Relaxed point defects in AgGa5S8 (P-4)

Each is one defect in a periodic cell, named by the atoms that it adds and removes. Nearby atoms may have rearranged, and its site needn't be the most stable one. Unless it was free, the lattice is the bulk crystal's, which may come from another functional.

S in place of one Ga atom (Ag4Ga19S33, charge +3), loosely relaxed in r2SCAN+rVV10:
56
Lattice="-10.6885 0 0 0 -10.6885 0 -5.3443 -5.3443 10.3104" pbc="T T T"
Ag -0.025 -10.685 0.006
Ga -8.011 -2.67 0.006
Ag -5.344 -5.371 0.056
Ga -2.663 -2.678 0.056
S -9.151 -9.242 1.258
S -6.92 -6.752 1.296
S -3.875 -9.354 1.413
S -1.486 -6.662 1.416
S -9.199 -3.989 1.439
S -6.82 -1.345 1.428
S -3.859 -4.021 1.475
S -1.476 -1.325 1.473
Ga -5.356 -2.68 2.447
Ga -5.328 -8.098 2.492
Ga -10.723 -7.903 2.506
Ga -10.675 -2.663 2.454
S -9.33 -11.988 3.839
S -4.013 -11.981 3.798
S -11.996 -9.376 3.812
S -6.745 -9.374 3.82
S -9.301 -6.639 3.83
S -4.037 -6.647 3.817
S -12.029 -4.045 3.805
S -6.698 -4.049 3.833
Ga -5.371 -10.707 5.129
Ga -2.682 -8.023 5.145
Ga -10.682 -5.326 5.146
Ga -2.679 -2.672 5.091
Ga -8.011 -13.366 5.179
Ga -10.667 -10.695 5.171
Ga -8.016 -8.01 5.214
Ga -5.365 -5.337 5.178
S -11.996 -12.077 6.471
S -6.636 -12.028 6.502
S -4.057 -9.374 6.478
S -9.399 -9.334 6.512
S -11.994 -6.681 6.481
S -6.633 -6.698 6.519
S -9.396 -4.002 6.501
S -4.033 -3.964 6.482
Ga -13.285 -10.663 7.788
Ga -13.425 -5.371 7.804
Ga -8.028 -10.681 7.872
Ga -8.016 -5.345 7.872
S -6.71 -14.531 8.865
S -9.345 -12.167 8.876
S -12.039 -9.214 8.88
S -6.703 -9.181 8.873
S -9.327 -6.851 8.888
S -14.683 -6.827 8.879
S -12.082 -14.495 8.983
S -14.633 -12.22 9.017
Ag -5.318 -10.653 10.236
Ag -10.727 -5.362 10.204
S -13.382 -13.353 10.305
Ga -8.023 -13.355 10.308

S in place of one Ga atom (Ag4Ga19S33, charge +1), loosely relaxed in r2SCAN+rVV10:
56
Lattice="-10.6885 0 0 0 -10.6885 0 -5.3443 -5.3443 10.3104" pbc="T T T"
Ga -7.984 -2.682 0.045
Ga -2.73 -2.671 0.031
Ag -5.307 -10.7 0.096
Ag -5.398 -5.288 0.06
S -9.262 -9.278 1.126
S -1.182 -6.934 1.33
S -6.895 -6.749 1.409
S -3.805 -9.293 1.476
S -9.194 -3.979 1.5
S -3.876 -3.985 1.5
S -1.527 -1.358 1.484
S -6.843 -1.339 1.493
S -10.561 -8.193 2.191
Ga -5.361 -8.007 2.45
Ga -10.711 -2.669 2.485
Ga -5.353 -2.658 2.517
S -6.713 -9.355 3.828
S -4.017 -6.642 3.82
S -9.403 -11.968 3.861
S -4.03 -11.993 3.889
S -12.327 -9.597 3.941
S -9.133 -6.45 3.911
S -12.032 -4.042 3.865
S -6.697 -4.011 3.877
Ga -13.348 -13.351 5.195
Ga -8.063 -13.342 5.18
Ga -10.779 -10.654 5.181
Ga -5.378 -10.66 5.182
Ga -2.713 -8.053 5.162
Ga -8.016 -7.957 5.182
Ga -10.643 -5.355 5.168
Ga -5.354 -5.347 5.175
S -11.982 -6.731 6.449
S -6.687 -12.015 6.496
S -9.408 -9.316 6.472
S -4.142 -9.281 6.544
S -6.587 -6.718 6.545
S -9.404 -3.97 6.54
S -4.022 -4.022 6.498
S -11.987 -12.06 6.556
Ga -8.06 -10.66 7.841
Ga -13.383 -10.626 7.787
Ga -13.316 -5.38 7.804
Ga -8.022 -5.378 7.824
S -11.957 -14.613 8.823
S -6.691 -14.569 8.813
S -14.696 -12.135 8.774
S -9.357 -12.12 8.928
S -12.062 -9.192 8.866
S -6.755 -9.221 8.925
S -14.624 -6.822 8.898
S -9.35 -6.819 8.878
Ga -13.225 -13.238 10.047
Ga -8.076 -13.463 10.186
Ag -5.434 -5.481 10.246
Ag -15.96 -10.61 10.284

S in place of one Ga atom (Ag4Ga19S33, charge +2, atomic moments summing to 0.7 μB), loosely relaxed in r2SCAN+rVV10:
56
Lattice="-10.6885 0 0 0 -10.6885 0 -5.3443 -5.3443 10.3104" pbc="T T T"
Ga -2.739 -8.018 0.001
Ag -0.017 -5.318 0.009
Ga -2.626 -2.69 0.041
Ag -5.369 -5.361 0.086
S -7.956 -7.908 0.206
S -9.185 -9.155 1.337
S -3.993 -9.343 1.375
S -1.561 -6.664 1.434
S -9.187 -3.967 1.446
S -6.791 -1.315 1.392
S -1.453 -1.321 1.449
S -6.967 -6.571 1.544
S -3.832 -4.005 1.48
Ga -5.329 -2.651 2.42
Ga -5.38 -8.038 2.49
Ga -10.769 -7.892 2.508
Ga -10.672 -2.654 2.456
S -9.322 -11.978 3.825
S -4.013 -11.975 3.817
S -12.022 -9.418 3.761
S -6.743 -9.372 3.848
S -4.044 -6.671 3.83
S -9.344 -6.641 3.848
S -12.029 -4.03 3.821
S -6.679 -4.026 3.806
Ga -10.677 -10.685 5.147
Ga -2.697 -8.089 5.116
Ga -2.702 -2.688 5.125
Ga -5.377 -10.712 5.155
Ga -8.036 -8.01 5.215
Ga -10.711 -5.34 5.164
Ga -5.365 -5.328 5.167
Ga -8.011 -2.684 5.158
S -11.986 -6.793 6.41
S -11.994 -12.058 6.454
S -6.652 -12.047 6.506
S -4.044 -9.408 6.506
S -9.406 -9.346 6.506
S -6.646 -6.684 6.503
S -9.368 -4.02 6.482
S -4.041 -4.005 6.482
Ga -13.265 -10.697 7.845
Ga -13.324 -5.429 7.757
Ga -8.038 -10.695 7.885
Ga -8.011 -5.347 7.893
S -11.881 -14.625 8.529
S -6.725 -14.517 8.892
S -9.387 -12.157 8.88
S -12.026 -9.206 8.89
S -6.688 -9.209 8.858
S -9.293 -6.887 8.883
S -14.664 -6.815 8.859
S -14.532 -12.222 9.151
Ag -10.802 -5.372 10.071
Ag -16.013 -16.013 10.29
Ga -13.36 -7.995 10.305

Ag in place of one S atom (Ag5Ga20S31, charge +1), relaxed in r2SCAN+rVV10:
56
Lattice="-10.6885 0 0 0 -10.6885 0 -5.3443 -5.3443 10.3104" pbc="T T T"
Ga -2.68 -7.988 0.024
Ag -0.025 -5.367 0.046
Ag -5.442 -5.332 0.047
Ag -10.385 -10.157 0.28
S -6.834 -1.296 1.35
S -1.395 -1.234 1.309
S -3.88 -9.335 1.445
S -6.966 -6.803 1.385
S -3.884 -3.904 1.386
S -1.393 -6.828 1.503
S -9.216 -3.954 1.46
Ag -8.461 -9.953 2.082
Ga -10.612 -8.362 2.254
Ga -5.347 -7.973 2.377
Ga -10.74 -2.638 2.388
Ga -5.349 -2.601 2.432
S -4.014 -11.946 3.817
S -12.071 -9.454 3.838
S -9.406 -6.778 3.78
S -4.022 -6.628 3.77
S -12.06 -3.996 3.784
S -6.704 -3.997 3.766
S -9.408 -11.977 3.852
S -6.681 -9.294 3.884
Ga -2.688 -13.34 5.143
Ga -2.704 -8.038 5.094
Ga -10.713 -5.386 5.06
Ga -5.361 -5.318 5.094
Ga -8.034 -2.684 5.136
Ga -10.748 -10.675 5.221
Ga -5.362 -10.705 5.193
Ga -8.076 -7.959 5.219
S -12.032 -6.711 6.424
S -9.39 -4.048 6.423
S -4.064 -3.99 6.436
S -12.029 -12.051 6.523
S -6.689 -12.05 6.478
S -9.402 -9.352 6.517
S -4.069 -9.32 6.49
S -6.622 -6.664 6.461
Ga -13.383 -5.359 7.78
Ga -13.422 -10.71 7.901
Ga -8.037 -10.691 7.903
Ga -7.979 -5.326 7.856
S -12.052 -14.574 8.785
S -9.314 -6.834 8.782
S -6.694 -14.533 8.912
S -14.752 -12.221 8.864
S -9.363 -12.159 8.913
S -12.142 -9.168 8.871
S -6.688 -9.218 8.871
S -14.783 -6.596 9.009
Ga -13.43 -13.506 10.221
Ag -10.613 -5.314 10.196
Ga -13.47 -7.979 10.278
Ga -7.99 -7.954 10.255

Ag in place of one S atom (Ag5Ga20S31, charge -1), loosely relaxed in r2SCAN+rVV10:
56
Lattice="-10.6885 0 0 0 -10.6885 0 -5.3443 -5.3443 10.3104" pbc="T T T"
Ga -8.026 -8.009 0.028
Ga -2.703 -7.949 0.062
Ag -0.06 -5.401 0.061
S -9.198 -4.011 1.436
S -3.841 -3.995 1.372
S -6.762 -1.429 1.369
S -1.462 -1.355 1.42
S -9.251 -9.298 1.455
S -3.862 -9.302 1.462
S -6.823 -6.7 1.452
S -1.589 -6.635 1.566
Ga -10.695 -2.698 2.425
Ga -10.713 -7.952 2.476
Ga -5.385 -8.05 2.508
Ga -5.357 -2.78 2.461
S -6.712 -9.608 3.614
S -3.996 -12.073 3.797
S -9.389 -11.991 3.793
S -12.082 -9.364 3.827
S -9.35 -6.696 3.848
S -12.001 -4.055 3.841
S -6.699 -4.084 3.912
S -4.241 -6.637 4.046
Ga -5.37 -10.721 5.042
Ga -10.747 -10.709 5.143
Ga -2.708 -7.967 5.129
Ga -8.05 -2.664 5.109
Ga -2.676 -2.719 5.138
Ga -7.796 -8.095 5.23
Ga -10.613 -5.366 5.153
Ga -5.664 -5.365 5.627
S -6.676 -12.017 6.429
S -4.05 -9.398 6.419
S -12.019 -12.08 6.462
S -9.482 -9.421 6.458
S -11.999 -6.67 6.47
S -9.292 -4.026 6.479
S -3.987 -3.956 6.52
Ag -6.204 -7.404 7.083
Ga -7.554 -5.194 7.725
Ga -13.356 -10.717 7.841
Ga -8.11 -10.697 7.781
Ga -13.337 -5.299 7.841
S -9.053 -6.633 8.719
S -12.059 -9.189 8.801
S -14.665 -6.809 8.847
S -12.033 -14.561 8.93
S -9.349 -12.187 8.861
S -14.672 -12.14 8.899
S -6.742 -9.242 8.866
S -6.591 -14.292 8.971
Ag -10.576 -5.414 10.247
Ag -5.366 -15.999 10.253
Ag -10.733 -10.694 10.261
Ga -13.36 -8.071 10.288
Ga -8.046 -7.947 10.278

Ag in place of one S atom (Ag5Ga20S31, charge -3), loosely relaxed in r2SCAN+rVV10:
56
Lattice="-10.6885 0 0 0 -10.6885 0 -5.3443 -5.3443 10.3104" pbc="T T T"
Ga -8.016 -8.005 0.019
Ga -7.979 -2.694 0.049
Ga -2.836 -2.623 0.018
Ag -5.449 -10.71 0.148
S -9.252 -9.296 1.432
S -3.781 -9.337 1.37
S -1.494 -6.627 1.41
S -9.215 -4.013 1.436
S -1.474 -1.367 1.381
S -6.789 -6.749 1.463
S -3.864 -4.039 1.485
S -6.828 -1.472 1.581
Ga -10.702 -7.925 2.437
Ga -10.7 -2.675 2.418
Ga -5.275 -8.1 2.452
Ga -5.378 -2.831 2.595
S -6.62 -9.551 3.621
S -3.892 -6.68 3.674
S -3.966 -12.051 3.824
S -9.364 -12.031 3.822
S -12.018 -9.396 3.785
S -9.427 -6.588 3.775
S -12.049 -4.001 3.803
S -6.636 -4.16 4.025
Ga -5.358 -10.706 5.043
Ga -2.671 -7.999 5.044
Ga -10.676 -10.687 5.137
Ga -10.681 -5.309 5.115
Ga -13.312 -13.343 5.18
Ga -8.044 -2.768 5.166
Ga -7.76 -7.821 5.284
Ga -5.257 -5.72 5.513
S -6.69 -11.993 6.425
S -4.008 -9.38 6.399
S -12.034 -6.662 6.428
S -11.958 -12.025 6.478
S -9.486 -9.375 6.463
S -9.463 -3.977 6.497
S -3.926 -3.907 6.489
Ag -6.166 -7.294 7.205
Ga -13.339 -10.687 7.837
Ga -8.128 -10.665 7.753
Ga -7.864 -5.54 7.774
Ga -13.341 -5.267 7.831
S -6.763 -14.417 8.833
S -12.059 -9.17 8.838
S -12.017 -14.543 8.94
S -14.652 -12.152 8.863
S -9.373 -12.133 8.858
S -6.812 -9.18 8.853
S -14.598 -6.766 8.946
S -9.5 -6.815 8.978
Ag -5.429 -15.926 10.22
Ag -5.36 -10.655 10.233
Ga -8.004 -13.3 10.269
Ag -10.743 -10.663 10.302

Ag in place of one S atom (Ag5Ga20S31, charge -2, atomic moments summing to 0.7 μB), relaxed in r2SCAN+rVV10:
56
Lattice="-10.6885 0 0 0 -10.6885 0 -5.3443 -5.3443 10.3104" pbc="T T T"
Ga -8.019 -8 0.019
Ga -2.683 -7.94 0.011
Ga -8.004 -2.706 0.012
Ga -2.771 -2.622 0.007
Ag -5.379 -0.032 0.064
S -9.254 -9.294 1.432
S -3.808 -9.327 1.405
S -9.204 -4.021 1.432
S -3.852 -4.022 1.443
S -1.467 -1.369 1.411
S -6.799 -6.726 1.457
S -1.547 -6.623 1.489
S -6.814 -1.45 1.486
Ga -10.708 -7.934 2.446
Ga -10.691 -2.697 2.423
Ga -5.317 -8.083 2.464
Ga -5.363 -2.79 2.524
S -6.661 -9.586 3.598
S -3.975 -12.055 3.815
S -9.374 -12.026 3.82
S -12.045 -9.383 3.798
S -4.041 -6.667 3.83
S -9.39 -6.645 3.8
S -12.01 -4.036 3.828
S -6.658 -4.105 3.956
Ga -5.364 -10.707 5.039
Ga -10.713 -10.702 5.139
Ga -2.68 -7.986 5.079
Ga -10.633 -5.347 5.142
Ga -7.778 -7.989 5.232
Ga -13.326 -2.688 5.154
Ga -8.038 -2.724 5.155
Ga -5.447 -5.529 5.537
S -6.676 -11.999 6.428
S -4.038 -9.369 6.408
S -12.011 -6.67 6.449
S -11.998 -12.042 6.469
S -9.501 -9.394 6.457
S -9.337 -4.049 6.506
S -3.946 -3.918 6.498
Ag -6.204 -7.322 7.124
Ga -13.352 -10.688 7.844
Ga -8.126 -10.675 7.753
Ga -13.338 -5.28 7.83
Ga -7.716 -5.408 7.855
S -12.057 -9.174 8.826
S -6.79 -9.197 8.844
S -12.026 -14.54 8.922
S -6.678 -14.35 8.906
S -9.36 -12.158 8.851
S -14.667 -12.134 8.884
S -14.628 -6.785 8.892
S -9.33 -6.741 8.892
Ag -5.403 -15.975 10.242
Ag -10.731 -10.677 10.28
Ag -5.404 -10.686 10.295

Ag in place of one Ga atom (Ag5Ga19S32, charge -2), loosely relaxed in r2SCAN+rVV10:
56
Lattice="-10.6885 0 0 0 -10.6885 0 -5.3443 -5.3443 10.3104" pbc="T T T"
Ga -8.021 -8.023 0.042
Ga -8.015 -2.668 0.001
S -3.793 -9.361 1.433
S -1.544 -6.669 1.433
S -9.206 -3.971 1.434
S -3.861 -3.975 1.413
S -6.824 -1.362 1.427
S -1.474 -1.354 1.406
S -9.247 -9.293 1.473
S -6.78 -6.746 1.458
Ga -10.698 -2.663 2.437
Ga -5.337 -2.668 2.436
Ga -5.33 -8.124 2.471
Ga -10.694 -7.902 2.472
S -6.604 -9.53 3.705
S -9.427 -6.494 3.71
S -9.376 -11.999 3.842
S -3.976 -12.026 3.826
S -12.017 -9.356 3.848
S -12.058 -4 3.823
S -6.661 -4.024 3.836
S -4.016 -6.671 3.852
Ga -5.348 -10.688 5.094
Ag -8.017 -8.019 5.125
Ga -10.686 -5.34 5.097
Ga -8.018 -2.674 5.148
Ga -10.697 -10.685 5.212
Ga -13.356 -8.015 5.164
Ga -5.347 -5.35 5.206
Ga -2.675 -2.675 5.15
S -12.025 -12.068 6.482
S -6.668 -12.018 6.453
S -4.033 -9.371 6.468
S -11.995 -6.663 6.472
S -9.358 -4.025 6.46
S -4.009 -3.978 6.479
S -9.534 -9.421 6.59
S -6.494 -6.619 6.593
Ga -8.133 -10.698 7.82
Ga -7.899 -5.345 7.825
Ga -13.368 -10.701 7.859
Ga -13.36 -5.335 7.862
S -6.754 -9.248 8.835
S -9.283 -6.789 8.837
S -12.06 -14.55 8.893
S -6.68 -14.481 8.864
S -14.668 -12.17 8.898
S -9.357 -12.236 8.869
S -12.072 -9.208 8.872
S -14.658 -6.826 8.874
Ag -5.333 -15.997 10.277
Ga -8.015 -13.358 10.308
Ag -10.692 -10.71 10.281
Ag -5.371 -10.675 10.305
Ga -8.011 -8.012 10.27
Ag -10.657 -5.349 10.295

Ga in place of one S atom (Ag4Ga21S31, charge +1), loosely relaxed in r2SCAN+rVV10:
56
Lattice="-10.6885 0 0 0 -10.6885 0 -5.3443 -5.3443 10.3104" pbc="T T T"
Ag -10.679 -5.443 0.008
Ag -5.377 -5.288 0.034
Ga -8.065 -2.67 0.006
Ga -2.674 -2.657 0.012
Ag -0.114 -0.028 0.034
Ga -2.653 -7.996 0.08
Ga -8.767 -9.674 1.397
S -6.883 -6.749 1.396
S -6.908 -1.248 1.408
S -3.888 -9.34 1.467
S -1.344 -6.855 1.533
S -9.225 -3.974 1.454
S -3.917 -3.904 1.471
S -1.524 -1.33 1.524
Ga -5.339 -7.977 2.437
Ga -10.653 -8.356 2.524
Ga -10.712 -2.682 2.474
Ga -5.385 -2.563 2.474
S -6.762 -9.322 3.815
S -9.395 -6.725 3.844
S -4.008 -6.638 3.826
S -12.054 -4.03 3.848
S -6.702 -3.997 3.8
S -9.393 -11.977 3.866
S -4.046 -11.935 3.866
S -12.159 -9.48 3.934
Ga -10.695 -5.367 5.146
Ga -5.353 -5.319 5.133
Ga -8.011 -13.344 5.159
Ga -2.692 -13.338 5.167
Ga -10.727 -10.675 5.237
Ga -5.416 -10.656 5.181
Ga -8.057 -7.967 5.216
Ga -2.733 -8.037 5.184
S -12.032 -12.028 6.523
S -6.667 -12.026 6.506
S -9.379 -9.348 6.536
S -4.131 -9.316 6.541
S -11.996 -6.741 6.466
S -6.621 -6.673 6.49
S -9.34 -4.011 6.451
S -4.045 -3.999 6.477
Ga -13.277 -5.32 7.783
Ga -13.433 -10.7 7.89
Ga -8.013 -10.68 7.93
Ga -7.985 -5.32 7.871
S -11.776 -14.565 8.551
S -6.689 -14.504 8.902
S -14.61 -12.285 8.916
S -12.118 -9.185 8.87
S -6.673 -9.219 8.942
S -9.293 -6.826 8.853
S -14.639 -6.658 8.945
S -9.319 -12.156 8.95
Ga -13.026 -13.488 10.074
Ag -10.684 -5.327 10.257

Ga in place of one S atom (Ag4Ga21S31, charge +3), relaxed in r2SCAN+rVV10:
56
Lattice="-10.6885 0 0 0 -10.6885 0 -5.3443 -5.3443 10.3104" pbc="T T T"
Ag -10.663 -5.345 0.006
Ga -2.637 -8.008 0.051
Ag -10.247 -10.154 0.576
S -7.024 -6.81 1.429
S -3.97 -3.94 1.353
S -6.835 -1.292 1.355
S -1.424 -1.293 1.376
S -3.854 -9.338 1.486
S -1.348 -6.791 1.479
S -9.19 -3.977 1.493
Ga -8.421 -10.504 2.279
Ga -5.346 -7.98 2.345
Ga -10.696 -8.304 2.409
Ga -10.808 -2.753 2.381
Ga -5.342 -2.644 2.51
S -4.051 -6.615 3.734
S -4.007 -11.951 3.812
S -6.798 -9.373 3.799
S -9.412 -6.797 3.803
S -12.073 -4.054 3.843
S -6.723 -4.023 3.781
S -9.427 -12.029 3.897
S -12.125 -9.474 3.85
Ga -2.739 -7.993 5.065
Ga -10.71 -5.4 5.144
Ga -5.362 -5.333 5.106
Ga -2.688 -13.347 5.157
Ga -5.403 -10.746 5.157
Ga -10.753 -10.629 5.243
Ga -7.981 -2.726 5.202
Ga -8.091 -7.969 5.251
S -4.172 -9.249 6.409
S -6.676 -12.055 6.516
S -12.051 -11.993 6.508
S -9.407 -9.347 6.549
S -12.088 -6.718 6.46
S -6.598 -6.703 6.471
S -9.317 -4.082 6.474
S -4.092 -3.973 6.453
Ga -13.476 -10.562 7.746
Ga -13.418 -5.312 7.802
Ga -8.039 -10.696 7.936
Ga -7.902 -5.365 7.937
S -11.886 -14.615 8.679
S -14.687 -12.145 8.774
S -9.313 -6.835 8.812
S -9.332 -12.211 8.926
S -6.691 -9.214 8.883
S -12.174 -9.122 8.854
S -6.575 -14.619 9.08
S -14.814 -6.486 9.124
Ga -12.924 -13.028 9.781
Ag -10.578 -15.996 10.257
Ag -10.861 -10.734 10.263
Ga -13.543 -8.002 10.26
Ga -8.012 -7.981 10.283

Ga in place of one S atom (Ag4Ga21S31, charge -1), loosely relaxed in r2SCAN+rVV10:
56
Lattice="-10.6885 0 0 0 -10.6885 0 -5.3443 -5.3443 10.3104" pbc="T T T"
Ga -2.671 -7.904 0.038
Ga -8.021 -2.71 0.004
Ga -2.767 -2.617 0.028
Ag -5.506 -10.605 0.246
S -9.201 -9.312 1.414
S -6.821 -6.682 1.448
S -1.431 -6.592 1.426
S -9.221 -4.062 1.39
S -1.449 -1.381 1.432
S -3.811 -9.27 1.456
S -3.811 -4.057 1.455
S -6.858 -1.495 1.549
Ga -10.659 -7.96 2.411
Ga -10.667 -2.727 2.419
Ga -5.336 -8.009 2.461
Ga -5.356 -2.834 2.512
S -6.686 -9.492 3.686
S -9.327 -12.09 3.83
S -3.985 -12.066 3.801
S -12.003 -9.398 3.764
S -9.329 -6.689 3.834
S -3.909 -6.644 3.77
S -11.988 -4.062 3.834
S -6.6 -4.169 3.987
Ga -10.707 -10.773 5.088
Ga -5.345 -10.716 5.054
Ga -13.313 -8.019 5.073
Ga -13.324 -2.704 5.144
Ga -7.962 -8.13 5.185
Ga -10.622 -5.368 5.167
Ga -7.986 -2.786 5.192
Ga -5.199 -5.601 5.415
S -6.646 -12.012 6.448
S -9.496 -9.432 6.415
S -4.028 -9.353 6.384
S -12.004 -12.048 6.46
S -11.977 -6.702 6.464
S -9.353 -4.059 6.539
S -3.933 -3.976 6.502
Ga -6.678 -6.923 6.812
Ga -13.372 -10.681 7.821
Ga -8.051 -10.637 7.753
Ga -13.298 -5.308 7.866
Ga -7.996 -5.425 8.079
S -6.77 -8.976 8.663
S -14.681 -12.148 8.847
S -12.071 -9.178 8.812
S -12.002 -14.518 8.911
S -6.759 -14.438 8.932
S -9.307 -12.081 8.871
S -14.636 -6.79 8.876
S -9.524 -6.756 9.089
Ag -5.434 -10.561 10.108
Ag -5.38 -15.991 10.261
Ga -13.354 -13.327 10.307
Ag -10.743 -10.636 10.282

Ga in place of one S atom (Ag4Ga21S31, charge -3), relaxed in r2SCAN+rVV10:
56
Lattice="-10.6885 0 0 0 -10.6885 0 -5.3443 -5.3443 10.3104" pbc="T T T"
Ga -8.009 -8.034 0.025
Ag -10.615 -5.397 0.012
Ag -5.365 -5.319 0.018
Ga -7.976 -2.676 0.027
Ga -2.809 -2.623 0.022
S -3.816 -9.354 1.397
S -9.242 -9.313 1.449
S -1.516 -6.692 1.409
S -9.197 -3.974 1.441
S -1.47 -1.348 1.385
S -6.791 -6.754 1.456
S -3.916 -3.946 1.499
S -6.855 -1.323 1.452
Ga -10.701 -2.657 2.427
Ga -5.279 -8.077 2.487
Ga -10.703 -7.95 2.461
Ga -5.409 -2.643 2.526
S -9.373 -11.985 3.807
S -3.98 -11.969 3.835
S -12.033 -9.393 3.812
S -6.658 -9.428 3.75
S -3.967 -6.663 3.774
S -9.412 -6.626 3.799
S -12.048 -4.011 3.784
S -6.675 -3.968 3.882
Ga -5.38 -10.662 5.1
Ga -2.679 -7.983 5.069
Ga -10.666 -5.308 5.1
Ga -8.047 -2.697 5.141
Ga -2.699 -2.699 5.149
Ga -10.687 -10.684 5.162
Ga -7.671 -7.658 5.418
Ga -5.691 -5.722 5.412
S -3.952 -9.414 6.449
S -12.018 -6.658 6.433
S -4.034 -4.01 6.391
S -11.966 -12.092 6.456
S -6.692 -11.983 6.458
S -9.45 -9.371 6.462
S -9.396 -4.005 6.464
Ga -6 -7.397 7.241
Ga -7.752 -5.61 7.642
Ga -13.293 -10.743 7.846
Ga -8.152 -10.679 7.792
Ga -13.398 -5.268 7.757
S -6.772 -14.483 8.79
S -12.054 -9.184 8.847
S -12.07 -14.55 8.867
S -14.64 -12.187 8.856
S -9.394 -12.175 8.871
S -14.632 -6.777 8.919
S -9.379 -6.807 8.892
S -6.815 -9.31 9.001
Ag -5.412 -15.906 10.228
Ag -10.704 -16.019 10.3
Ga -8.016 -13.371 10.257

Ga in place of one S atom (Ag4Ga21S31, charge +2, atomic moments summing to 0.7 μB), loosely relaxed in r2SCAN+rVV10:
56
Lattice="-10.6885 0 0 0 -10.6885 0 -5.3443 -5.3443 10.3104" pbc="T T T"
Ga -2.695 -7.967 0.012
Ag -0.029 -5.36 0.037
Ag -5.438 -5.344 0.051
Ag -10.146 -10.01 0.504
S -6.727 -1.413 1.333
S -1.334 -1.242 1.325
S -3.872 -9.337 1.445
S -7.01 -6.816 1.392
S -3.837 -3.959 1.404
S -1.564 -6.652 1.484
S -9.197 -3.988 1.481
Ga -8.29 -10.531 2.195
Ga -10.75 -8.149 2.221
Ga -5.371 -8.004 2.344
Ga -10.767 -2.712 2.391
Ga -5.274 -2.701 2.523
S -3.985 -11.958 3.832
S -12.092 -9.414 3.804
S -9.409 -6.758 3.769
S -4.078 -6.643 3.761
S -12.053 -4.03 3.835
S -6.708 -4.039 3.793
S -9.404 -12.031 3.896
S -6.73 -9.365 3.856
Ga -2.727 -8.02 5.069
Ga -10.69 -5.396 5.118
Ga -5.371 -5.353 5.129
Ga -13.358 -13.348 5.171
Ga -5.359 -10.731 5.202
Ga -10.769 -10.618 5.199
Ga -8.108 -7.962 5.217
Ga -7.991 -2.724 5.2
S -12.057 -6.723 6.439
S -6.682 -12.051 6.513
S -12.013 -12.016 6.511
S -9.416 -9.344 6.518
S -4.096 -9.288 6.468
S -6.63 -6.705 6.477
S -9.348 -4.071 6.482
S -4.067 -4.002 6.452
Ga -13.418 -10.645 7.832
Ga -13.39 -5.359 7.789
Ga -8.051 -10.683 7.921
Ga -7.939 -5.354 7.934
S -12.023 -14.564 8.754
S -14.772 -12.148 8.787
S -9.316 -6.843 8.834
S -9.386 -12.178 8.878
S -12.132 -9.159 8.876
S -6.692 -9.201 8.859
S -6.629 -14.59 9.041
S -14.785 -6.504 9.129
Ga -13.356 -13.336 10.056
Ag -10.627 -15.971 10.206
Ga -13.508 -8.031 10.26
Ga -7.968 -7.954 10.288

Ga in place of one S atom (Ag4Ga21S31, charge -2, atomic moments summing to 0.6 μB), loosely relaxed in r2SCAN+rVV10:
56
Lattice="-10.6885 0 0 0 -10.6885 0 -5.3443 -5.3443 10.3104" pbc="T T T"
Ga -8.009 -8.01 0.009
Ga -2.684 -7.958 0.024
Ga -2.778 -2.659 0.041
Ag -5.441 -10.614 0.119
S -9.217 -9.314 1.438
S -3.819 -9.315 1.448
S -1.476 -6.636 1.438
S -9.197 -4.017 1.403
S -1.461 -1.383 1.421
S -6.809 -6.715 1.452
S -3.873 -4.013 1.501
S -6.872 -1.388 1.48
Ga -10.682 -7.958 2.439
Ga -10.674 -2.708 2.418
Ga -5.318 -8.04 2.476
Ga -5.392 -2.715 2.491
S -6.675 -9.477 3.715
S -3.917 -6.652 3.745
S -9.347 -12.052 3.827
S -3.99 -12.023 3.822
S -12.014 -9.395 3.796
S -9.361 -6.679 3.826
S -11.995 -4.048 3.822
S -6.635 -4.058 3.891
Ga -10.692 -10.734 5.123
Ga -5.366 -10.701 5.091
Ga -2.659 -8.009 5.083
Ga -13.317 -2.683 5.136
Ga -10.629 -5.361 5.152
Ga -8.002 -2.754 5.169
Ga -7.858 -7.995 5.278
Ga -5.341 -5.555 5.314
S -9.469 -9.412 6.438
S -4.018 -9.37 6.423
S -3.964 -3.957 6.423
S -11.975 -12.057 6.468
S -6.668 -12.021 6.462
S -11.996 -6.689 6.455
S -9.345 -4.057 6.51
Ga -6.386 -6.997 6.904
Ga -13.35 -10.704 7.826
Ga -8.107 -10.686 7.793
Ga -13.359 -5.296 7.805
Ga -7.88 -5.494 7.973
S -12.072 -9.184 8.826
S -12.048 -14.533 8.872
S -6.752 -14.439 8.908
S -14.66 -12.169 8.856
S -9.366 -12.154 8.88
S -6.811 -9.182 8.852
S -14.66 -6.792 8.86
S -9.454 -6.788 9.022
Ag -5.37 -10.656 10.215
Ag -5.381 -15.97 10.261
Ag -10.726 -10.639 10.298
Ga -13.358 -8.013 10.303
